Relaxed point defects in BiIn4Te3 (I4/mmm)

Each is one defect in a periodic cell, named by the atoms that it adds and removes. Nearby atoms may have rearranged, and its site needn't be the most stable one. Unless it was free, the lattice is the bulk crystal's, which may come from another functional.

One interstitial H atom (Bi4HIn16Te12), relaxed in r2SCAN+rVV10 with the lattice free:
33
Lattice="-6.3154 6.1893 0 0 -6.1892 -12.3292 0 -24.7569 -24.6583" pbc="T T T"
Te -0.025 -27.879 -33.894
Te -3.166 -24.791 -33.937
Te -0.002 -24.81 -30.839
H -4.825 -21.69 -30.839
In -0.014 -24.783 -27.767
In -3.211 -21.69 -27.76
Te -0.014 -21.69 -27.766
Te -3.166 -18.589 -27.741
In -0.007 -21.689 -24.675
In -3.17 -18.595 -24.674
Bi -0.008 -18.595 -24.675
Te -3.164 -15.501 -24.661
In -0.014 -18.593 -21.582
In -3.211 -15.501 -21.589
Te -0.014 -15.5 -21.583
Bi -2.864 -15.501 -18.51
In -3.199 -12.429 -18.51
In -6.205 -9.306 -18.51
Bi -3.243 -9.313 -18.51
Te -0.025 -9.311 -15.455
In -0.014 -12.407 -15.438
In -3.204 -9.311 -15.396
Te -3.167 -6.223 -15.412
Te -3.164 -3.122 -12.359
In -0.008 -9.311 -12.345
In -3.17 -6.217 -12.345
Bi -0.008 -6.216 -12.345
Te -3.166 -6.211 -9.279
In -0.014 -6.218 -9.253
In -3.204 -3.122 -9.295
Te -0.002 -6.188 -6.181
In -0.328 -3.117 -6.181
In -3.2 -0.007 -6.181

One interstitial C atom (Bi8CIn32Te24), relaxed in r2SCAN+rVV10 with the lattice free:
65
Lattice="-0.073 12.4416 0.0653 6.1931 -6.1927 12.2854 24.7551 -0.0167 24.5709" pbc="T T T"
In 3.107 3.077 3.158
Te 6.079 0.106 6.119
In 5.783 9.29 6.135
In 3.12 6.238 6.165
In 6.193 -0.008 9.174
Te 6.176 3.151 9.189
In 6.181 6.249 9.2
Te 6.09 -3.094 9.27
Te 9.279 0.095 9.27
In 9.278 9.276 9.481
Bi 6.168 0.018 12.276
In 9.278 0.055 12.297
In 6.176 3.129 12.27
Te 9.29 3.146 12.29
Bi 6.138 6.241 12.295
In 9.248 6.237 12.287
Te 9.25 -3.065 12.355
In 12.42 -0.031 15.324
Te 9.316 0.011 15.38
In 9.348 3.111 15.383
Te 12.517 3.085 15.407
Te 9.249 6.224 15.39
In 12.376 6.178 15.387
Te 12.33 9.305 15.39
In 15.644 2.91 15.639
C 16.099 2.455 17.792
In 15.619 0.328 18.288
In 18.226 2.936 18.288
In 12.359 -3.061 18.404
Bi 15.47 -2.876 18.413
Te 12.468 0.095 18.411
Te 18.459 6.086 18.411
In 15.458 6.578 18.421
Bi 14.792 3.762 18.993
In 18.584 -0.03 21.447
Te 15.469 0.099 21.405
Te 18.455 3.085 21.405
In 15.48 -3.085 21.502
In 18.498 6.18 21.485
Te 18.509 9.311 21.525
In 21.63 9.293 21.604
In 18.607 -3.107 24.57
In 21.661 -0.052 24.57
Bi 18.548 0.006 24.554
In 18.51 3.113 24.572
Te 21.601 3.071 24.576
In 24.692 3.084 24.582
Bi 18.507 6.223 24.58
In 21.618 6.185 24.555
Te 21.641 9.282 24.601
In 24.779 -0.059 27.609
Te 21.633 6.123 27.586
In 24.746 6.178 27.645
Te 24.801 9.29 27.586
Te 21.662 -0.155 27.692
In 21.636 3.013 27.668
Te 24.736 3.045 27.665
Bi 27.623 -3.108 30.698
In 27.808 0.002 30.689
In 24.702 3.049 30.736
Te 24.807 6.116 30.713
Bi 27.818 3.106 30.787
In 27.832 -3.119 33.787
Te 27.789 -0.008 33.76
Te 27.805 6.221 33.811

One interstitial S atom (Bi8In32STe24), relaxed in r2SCAN+rVV10 with the lattice free:
65
Lattice="-12.5008 0.0556 -0.0556 -6.2224 6.2231 12.376 0.0013 24.8914 24.7534" pbc="T T T"
Te -6.209 3.017 3.088
In -9.334 3.134 3.059
In -3.074 3.093 3.119
In -12.46 3.154 6.14
Te -6.26 6.231 6.167
In -12.329 6.128 8.913
Te -3.194 6.247 9.158
Te -9.399 6.247 9.333
In -6.186 6.242 9.265
In -9.393 9.357 9.271
Te -6.282 9.369 9.299
In -3.115 9.361 9.285
Bi -13.245 7.046 11.553
Bi -6.239 6.254 12.36
Te -9.381 9.264 12.38
In -6.193 9.371 12.372
Te -3.2 9.446 12.388
In -3.125 12.439 12.373
In -9.369 12.452 12.364
In -12.321 9.631 12.52
Te -18.69 9.393 15.407
In -12.451 12.443 15.445
Te -9.331 12.435 15.425
In -6.196 12.442 15.397
Te -15.592 12.49 15.408
In -9.341 15.587 15.442
Te -12.454 15.538 15.504
In -3.07 15.541 15.496
In -15.576 12.483 18.517
In -9.362 12.464 18.522
Te -6.235 12.481 18.451
Bi -15.597 15.606 18.54
Bi -9.343 15.59 18.532
In -6.217 15.608 18.522
In -12.468 15.573 18.581
In -9.327 18.715 18.581
In -3.082 18.677 18.632
Te -12.458 18.704 18.655
Te -6.223 15.663 21.535
In -12.457 18.704 21.648
In -6.219 18.654 21.641
Te -15.595 18.715 21.654
Te -9.345 18.751 21.675
Te -12.468 21.841 21.654
In -3.081 21.774 21.678
Te -6.223 21.867 21.71
Bi -12.459 18.705 24.716
Bi -6.231 18.709 24.737
Te -15.506 21.753 24.726
In -12.428 21.838 24.74
In -6.137 21.757 24.813
Te -9.24 21.85 24.757
In -3.064 24.83 24.813
In -9.606 24.789 24.899
S -5.569 24.262 25.425
Te -12.411 21.8 27.801
In -12.42 24.92 27.822
Te -9.216 24.9 27.842
Te -15.515 24.924 27.881
In -6.131 24.822 28.026
Te -12.429 24.951 30.92
Bi -9.336 28.029 30.935
Bi -15.581 28.068 30.916
In -6.207 27.997 31.007
In -15.555 28.085 34.024

One interstitial B atom (BBi8In32Te24), relaxed in r2SCAN+rVV10 with the lattice free:
65
Lattice="-12.4641 -0.0506 0.0687 6.1891 6.1891 12.3367 -0.0359 24.7916 24.6737" pbc="T T T"
Te -0.042 3.043 3.092
Bi -3.175 3.045 6.135
Te -6.282 6.156 6.215
In -3.167 6.167 6.174
Te -0.055 6.166 6.212
In -9.384 5.967 6.363
Te 3.062 6.15 9.33
In -6.269 6.151 9.313
Te -3.162 6.192 9.259
In -0.046 6.175 9.278
Te -6.294 9.256 9.277
Te -0.071 9.282 9.33
In -9.411 9.223 9.392
In -3.191 6.268 12.321
In -6.283 9.229 12.399
Te -3.169 9.347 12.354
In -0.06 9.272 12.416
Te 3.055 9.276 12.384
In -9.405 12.351 12.399
Bi -6.278 12.356 12.379
Bi -0.063 12.389 12.361
In 3.058 9.279 15.413
Te 3.011 12.367 15.429
Te -0.049 9.34 15.481
In -3.188 9.394 15.484
In -6.425 12.209 15.49
In -0.129 12.46 15.465
In -9.241 15.446 15.485
Te -3.31 12.603 15.609
Te -6.031 15.324 15.609
B -3.915 14.719 16.196
Bi -3.345 15.289 18.475
In -0.232 15.447 18.518
In -3.187 18.402 18.518
Te -0.069 18.565 18.515
Bi 2.938 15.468 18.551
In -9.414 18.528 18.582
Te -6.289 18.541 18.552
In -6.478 15.439 18.7
In 3.013 15.512 21.627
Te -3.189 18.529 21.613
In -0.062 18.572 21.612
Te 3.045 18.61 21.6
In -3.122 21.647 21.627
Te -0.024 21.68 21.6
In -6.294 18.554 21.65
Te -9.348 21.7 24.583
In 3.008 18.661 24.736
In -6.178 21.632 24.658
In 0.027 21.642 24.736
Te -3.098 21.654 24.691
Bi -6.281 24.767 24.722
Bi -0.056 24.76 24.698
In -3.173 24.763 24.753
In 3.574 22.209 27.28
Te -6.147 21.694 27.833
In 0.015 24.694 27.802
Te -3.105 24.774 27.818
Te -9.354 24.901 27.833
In -6.174 24.874 27.834
In -0.089 27.845 30.848
In -6.331 27.823 30.919
Bi 3.023 27.761 30.888
In -3.171 27.877 33.844
Te -0.064 27.85 33.932

One interstitial F atom (Bi8FIn32Te24), relaxed in r2SCAN+rVV10 with the lattice free:
65
Lattice="-12.3755 0 0.0001 6.1878 -6.2052 12.4654 24.7512 0.0287 24.9451" pbc="T T T"
In 0.002 -0.058 3.125
In -6.186 -3.086 6.232
Bi -3.089 -3.046 6.25
Bi 3.093 -3.046 6.25
In 0.002 -3.013 6.275
Te -6.186 -3.085 9.314
In -3.1 -3.044 9.359
Te 0.002 -3.043 9.402
In 3.104 -3.044 9.359
Bi 6.19 -0.027 11.978
In 6.19 -3.077 12.445
In -3.098 -6.172 12.492
Bi 0.002 -6.178 12.519
In 3.102 -6.172 12.492
Bi 6.19 -6.165 12.48
In 0.002 -3.055 12.487
Te 3.088 -3.067 12.47
Te 9.292 -3.067 12.47
Te 6.19 -3.05 15.543
In 0.002 -6.173 15.569
Te 3.107 -6.149 15.599
Te 9.273 -6.149 15.599
In 3.088 -3.065 15.598
In 9.292 -3.065 15.598
Te 12.378 -3.054 15.581
In 6.19 -0.225 16.13
Te 0.002 -6.152 18.637
In 3.122 -6.14 18.697
Te 6.19 -6.125 18.709
In 9.258 -6.14 18.697
Bi 9.286 -3.032 18.709
In 12.378 -3.012 18.696
Bi 15.469 -3.032 18.709
In 6.19 -3.066 18.78
In 12.378 -6.113 21.532
Te 3.119 -6.149 21.783
In 6.19 -6.148 21.844
Te 9.261 -6.149 21.783
In 9.293 -3.05 21.836
Te 12.378 -3.02 21.781
In 15.463 -3.05 21.836
Te 18.565 -3.036 21.883
In 9.321 -6.156 24.95
In 15.434 -6.156 24.95
Bi 18.565 -6.148 24.945
In 12.378 -3.122 24.967
In 18.565 -3.053 24.985
Te 15.483 -3.044 24.965
Te 21.647 -3.044 24.965
F 12.378 -5.58 26.724
Te 9.362 -6.162 28.091
Te 15.393 -6.162 28.091
In 18.565 -6.153 28.051
In 15.446 -3.07 28.076
In 21.685 -3.07 28.076
Te 18.565 -3.047 28.078
Te 24.753 -2.959 28.144
In 15.497 -6.126 31.22
Te 18.565 -6.141 31.164
In 21.634 -6.126 31.22
Te 24.753 -6.093 31.425
In 18.565 -6.125 34.31
Te 21.652 -6.14 34.331
Te 27.854 -6.14 34.331
In 24.753 -6.134 34.459
